Relaxed structures from a DFT study of SiHOC(CH3)(CHC(CH3)(O)) adsorbed on Si-terminated NiSi2(111)

They can include metastable forms and reference structures, such as a clean host or a free molecule. Learned potentials proposed many of the starting structures, and made any amorphous part.

A slab (C5H8Ni36O2Si73), relaxed in rev-vdW-DF2 with the first 54 atoms held:
124
Lattice="11.5344 0 0 -5.7672 9.9891 0 0 0 27.5" pbc="T T F"
Si 0 2.22 6
Si 3.845 2.22 6
Si 7.69 2.22 6
Si -1.922 5.55 6
Si 1.922 5.55 6
Si 5.767 5.55 6
Si -3.845 8.879 6
Si 0 8.879 6
Si 3.845 8.879 6
Ni 1.922 1.11 6.785
Ni 5.767 1.11 6.785
Ni 9.612 1.11 6.785
Ni 0 4.44 6.785
Ni 3.845 4.44 6.785
Ni 7.69 4.44 6.785
Ni -1.922 7.769 6.785
Ni 1.922 7.769 6.785
Ni 5.767 7.769 6.785
Si 0 0 7.57
Si 3.845 0 7.57
Si 7.69 0 7.57
Si -1.922 3.33 7.57
Si 1.922 3.33 7.57
Si 5.767 3.33 7.57
Si -3.845 6.659 7.57
Si 0 6.659 7.57
Si 3.845 6.659 7.57
Si 1.922 1.11 9.139
Si 5.767 1.11 9.139
Si 9.612 1.11 9.139
Si 0 4.44 9.139
Si 3.845 4.44 9.139
Si 7.69 4.44 9.139
Si -1.922 7.769 9.139
Si 1.922 7.769 9.139
Si 5.767 7.769 9.139
Ni 0 0 9.924
Ni 3.845 0 9.924
Ni 7.69 0 9.924
Ni -1.922 3.33 9.924
Ni 1.922 3.33 9.924
Ni 5.767 3.33 9.924
Ni -3.845 6.659 9.924
Ni 0 6.659 9.924
Ni 3.845 6.659 9.924
Si 0 2.22 10.709
Si 3.845 2.22 10.709
Si 7.69 2.22 10.709
Si -1.922 5.55 10.709
Si 1.922 5.55 10.709
Si 5.767 5.55 10.709
Si -3.845 8.879 10.709
Si 0 8.879 10.709
Si 3.845 8.879 10.709
Si -1.884 3.313 12.277
Si 1.953 3.312 12.278
Si 5.796 3.303 12.27
Si -3.81 6.634 12.285
Si 0.035 6.638 12.274
Si 3.875 6.638 12.278
Si -5.735 9.974 12.278
Si -1.888 9.967 12.273
Si 1.955 9.98 12.271
Ni 5.799 5.506 13.041
Ni 0.039 8.861 13.046
Ni 3.87 8.869 13.046
Ni 0.037 2.199 13.075
Ni 3.877 2.19 13.064
Ni 7.728 2.216 13.062
Ni -1.885 5.524 13.067
Ni 1.954 5.529 13.055
Ni -3.804 8.864 13.067
Si 1.955 1.088 13.847
Si 5.814 1.091 13.838
Si -1.883 7.745 13.838
Si 5.794 7.735 13.785
Si 9.643 1.091 13.856
Si 0.04 4.416 13.878
Si 3.877 4.414 13.857
Si 7.725 4.432 13.89
Si 1.962 7.744 13.851
Si 3.891 2.162 15.44
Si 7.742 2.214 15.447
Si 1.978 5.527 15.441
Si 5.794 5.494 15.445
Si 0.092 8.831 15.415
Si 3.878 8.851 15.447
Si 0.051 2.19 15.479
Si -1.853 5.51 15.473
Si -3.789 8.828 15.47
Ni 5.783 7.711 16.026
Ni 5.834 1.073 16.132
Ni -1.843 7.728 16.123
Ni 1.951 1.052 16.161
Ni 9.657 1.089 16.15
Ni 0.068 4.401 16.19
Ni 3.87 4.372 16.158
Ni 7.739 4.451 16.207
Ni 1.98 7.731 16.167
Si -1.886 3.308 16.91
Si 5.816 3.3 16.899
Si 0.051 6.631 16.916
Si 3.914 6.617 16.898
Si -1.81 9.896 16.926
Si 1.973 9.96 16.882
Si 1.953 3.281 16.983
Si -3.81 6.731 16.97
Si 5.789 9.877 16.966
Si 2.55 1.143 18.402
O -3.908 7.26 18.582
C -5.565 9.81 18.981
H -0.682 1.8 19.227
H 5.997 5.218 19.242
H 3.442 1.929 19.302
O 1.507 0.309 19.369
H 9.687 0.463 19.375
C 6.488 7.3 19.35
C 5.751 8.421 19.508
C 10.717 0.774 19.602
C 6.16 5.998 20.007
H 4.873 8.309 20.149
H 7.007 5.663 20.628
H 5.261 6.073 20.631
H 10.86 0.78 20.695

A slab (C5H8Ni36O2Si73), relaxed in rev-vdW-DF2 with the first 54 atoms held:
124
Lattice="11.5344 0 0 -5.7672 9.9891 0 0 0 27.5" pbc="T T F"
Si 0 2.22 6
Si 3.845 2.22 6
Si 7.69 2.22 6
Si -1.922 5.55 6
Si 1.922 5.55 6
Si 5.767 5.55 6
Si -3.845 8.879 6
Si 0 8.879 6
Si 3.845 8.879 6
Ni 1.922 1.11 6.785
Ni 5.767 1.11 6.785
Ni 9.612 1.11 6.785
Ni 0 4.44 6.785
Ni 3.845 4.44 6.785
Ni 7.69 4.44 6.785
Ni -1.922 7.769 6.785
Ni 1.922 7.769 6.785
Ni 5.767 7.769 6.785
Si 0 0 7.57
Si 3.845 0 7.57
Si 7.69 0 7.57
Si -1.922 3.33 7.57
Si 1.922 3.33 7.57
Si 5.767 3.33 7.57
Si -3.845 6.659 7.57
Si 0 6.659 7.57
Si 3.845 6.659 7.57
Si 1.922 1.11 9.139
Si 5.767 1.11 9.139
Si 9.612 1.11 9.139
Si 0 4.44 9.139
Si 3.845 4.44 9.139
Si 7.69 4.44 9.139
Si -1.922 7.769 9.139
Si 1.922 7.769 9.139
Si 5.767 7.769 9.139
Ni 0 0 9.924
Ni 3.845 0 9.924
Ni 7.69 0 9.924
Ni -1.922 3.33 9.924
Ni 1.922 3.33 9.924
Ni 5.767 3.33 9.924
Ni -3.845 6.659 9.924
Ni 0 6.659 9.924
Ni 3.845 6.659 9.924
Si 0 2.22 10.709
Si 3.845 2.22 10.709
Si 7.69 2.22 10.709
Si -1.922 5.55 10.709
Si 1.922 5.55 10.709
Si 5.767 5.55 10.709
Si -3.845 8.879 10.709
Si 0 8.879 10.709
Si 3.845 8.879 10.709
Si -1.893 3.304 12.274
Si 1.958 3.308 12.27
Si 5.8 3.312 12.281
Si -3.816 6.644 12.277
Si 0.029 6.632 12.269
Si 3.878 6.64 12.278
Si -5.737 9.968 12.273
Si -1.89 9.968 12.278
Si 1.954 9.968 12.285
Ni 0.034 2.198 13.045
Ni 0.034 8.843 13.043
Ni 3.881 2.2 13.057
Ni 7.725 2.199 13.077
Ni -1.891 5.521 13.054
Ni 1.954 5.527 13.051
Ni 5.802 5.533 13.07
Ni -3.815 8.864 13.055
Ni 3.877 8.857 13.067
Si 5.801 1.071 13.834
Si 0.037 4.412 13.843
Si 7.721 4.414 13.833
Si -1.889 7.746 13.836
Si 1.96 1.093 13.854
Si 9.647 1.086 13.854
Si 3.876 4.415 13.851
Si 1.956 7.744 13.857
Si 5.803 7.751 13.865
Si 0.074 2.172 15.419
Si -1.873 5.503 15.424
Si 1.967 5.504 15.432
Si 0.032 8.818 15.446
Si -3.796 8.877 15.431
Si 3.903 2.178 15.464
Si 7.742 2.16 15.507
Si 5.819 5.536 15.467
Si 3.897 8.836 15.472
Ni 5.817 1.04 16.098
Ni 9.679 1.074 16.14
Ni 0.043 4.391 16.144
Ni 3.892 4.412 16.144
Ni 7.733 4.389 16.134
Ni -1.898 7.715 16.129
Ni 1.979 1.085 16.164
Ni 1.967 7.712 16.151
Ni 5.82 7.749 16.175
Si -1.871 3.265 16.943
Si 1.967 3.307 16.881
Si 0.037 6.626 16.898
Si 3.888 6.623 16.915
Si -1.872 9.929 16.898
Si -5.716 9.966 16.912
Si 5.804 3.303 16.956
Si -3.823 6.67 16.958
Si 1.987 9.894 16.976
Si 8.237 4.772 18.379
H 5.731 1.129 18.675
O 2.098 9.921 18.677
C 6.094 3.218 19
C 6.509 1.799 19.053
C 7.71 1.198 19.241
H -2.206 5.298 19.251
H 9.813 1.619 19.447
H 4.006 2.836 19.446
O 7.102 4.134 19.41
H 4.463 4.559 19.501
C 4.803 3.539 19.733
C 8.886 1.63 20.044
H 8.732 2.618 20.491
H 4.971 3.453 20.818
H 9.025 0.896 20.857

A slab (C5H8Ni36O2Si73), relaxed in rev-vdW-DF2 with the first 54 atoms held:
124
Lattice="11.5344 0 0 -5.7672 9.9891 0 0 0 27.5" pbc="T T F"
Si 0 2.22 6
Si 3.845 2.22 6
Si 7.69 2.22 6
Si -1.922 5.55 6
Si 1.922 5.55 6
Si 5.767 5.55 6
Si -3.845 8.879 6
Si 0 8.879 6
Si 3.845 8.879 6
Ni 1.922 1.11 6.785
Ni 5.767 1.11 6.785
Ni 9.612 1.11 6.785
Ni 0 4.44 6.785
Ni 3.845 4.44 6.785
Ni 7.69 4.44 6.785
Ni -1.922 7.769 6.785
Ni 1.922 7.769 6.785
Ni 5.767 7.769 6.785
Si 0 0 7.57
Si 3.845 0 7.57
Si 7.69 0 7.57
Si -1.922 3.33 7.57
Si 1.922 3.33 7.57
Si 5.767 3.33 7.57
Si -3.845 6.659 7.57
Si 0 6.659 7.57
Si 3.845 6.659 7.57
Si 1.922 1.11 9.139
Si 5.767 1.11 9.139
Si 9.612 1.11 9.139
Si 0 4.44 9.139
Si 3.845 4.44 9.139
Si 7.69 4.44 9.139
Si -1.922 7.769 9.139
Si 1.922 7.769 9.139
Si 5.767 7.769 9.139
Ni 0 0 9.924
Ni 3.845 0 9.924
Ni 7.69 0 9.924
Ni -1.922 3.33 9.924
Ni 1.922 3.33 9.924
Ni 5.767 3.33 9.924
Ni -3.845 6.659 9.924
Ni 0 6.659 9.924
Ni 3.845 6.659 9.924
Si 0 2.22 10.709
Si 3.845 2.22 10.709
Si 7.69 2.22 10.709
Si -1.922 5.55 10.709
Si 1.922 5.55 10.709
Si 5.767 5.55 10.709
Si -3.845 8.879 10.709
Si 0 8.879 10.709
Si 3.845 8.879 10.709
Si -1.88 3.323 12.272
Si 1.958 3.308 12.272
Si 5.799 3.314 12.278
Si -3.812 6.648 12.287
Si 0.031 6.635 12.267
Si 3.878 6.639 12.271
Si -5.737 9.97 12.282
Si -1.896 9.964 12.281
Si 1.954 9.969 12.274
Ni 7.738 2.214 13.035
Ni 1.96 5.524 13.048
Ni 0.031 8.843 13.045
Ni 0.04 2.207 13.059
Ni 3.876 2.198 13.066
Ni -1.886 5.541 13.074
Ni 5.799 5.525 13.06
Ni -3.815 8.867 13.087
Ni 3.873 8.853 13.051
Si 5.821 1.085 13.78
Si 9.649 1.089 13.827
Si 1.95 7.733 13.849
Si 1.958 1.095 13.865
Si 0.04 4.425 13.867
Si 3.882 4.415 13.859
Si 7.728 4.421 13.86
Si 5.8 7.743 13.851
Si -1.886 7.76 13.886
Si 0.052 2.201 15.44
Si 7.781 2.191 15.428
Si 1.983 5.515 15.427
Si 0.065 8.833 15.444
Si 3.849 8.819 15.42
Si 3.915 2.183 15.47
Si -1.865 5.549 15.462
Si 5.827 5.519 15.464
Si -3.809 8.868 15.501
Ni 5.875 1.062 16.023
Ni 9.678 1.062 16.116
Ni 5.8 7.72 16.146
Ni 1.985 1.123 16.178
Ni 0.061 4.419 16.177
Ni 3.904 4.391 16.159
Ni 7.76 4.416 16.154
Ni 1.967 7.709 16.164
Ni -1.875 7.791 16.197
Si -1.875 3.275 16.911
Si 5.849 3.252 16.889
Si -3.791 6.638 16.926
Si 0.039 6.638 16.891
Si 3.894 6.611 16.905
Si 5.729 9.875 16.917
Si 1.973 9.968 16.896
Si 3.983 0.079 16.994
Si 2.001 3.309 16.976
Si 1.332 0.976 18.407
O 5.873 2.91 18.533
C 3.844 0.403 18.97
O 2.447 0.046 19.231
H 0.604 1.913 19.316
C 4.815 2.852 19.401
H -1.277 8.364 19.399
C 3.982 1.8 19.538
H 0.015 9.601 19.508
H 4.509 4.957 19.562
C -1.046 9.393 19.713
C 4.695 4.094 20.226
H 3.249 1.94 20.341
H 5.644 4.291 20.749
H -1.216 9.481 20.798
H 3.881 4.027 20.958
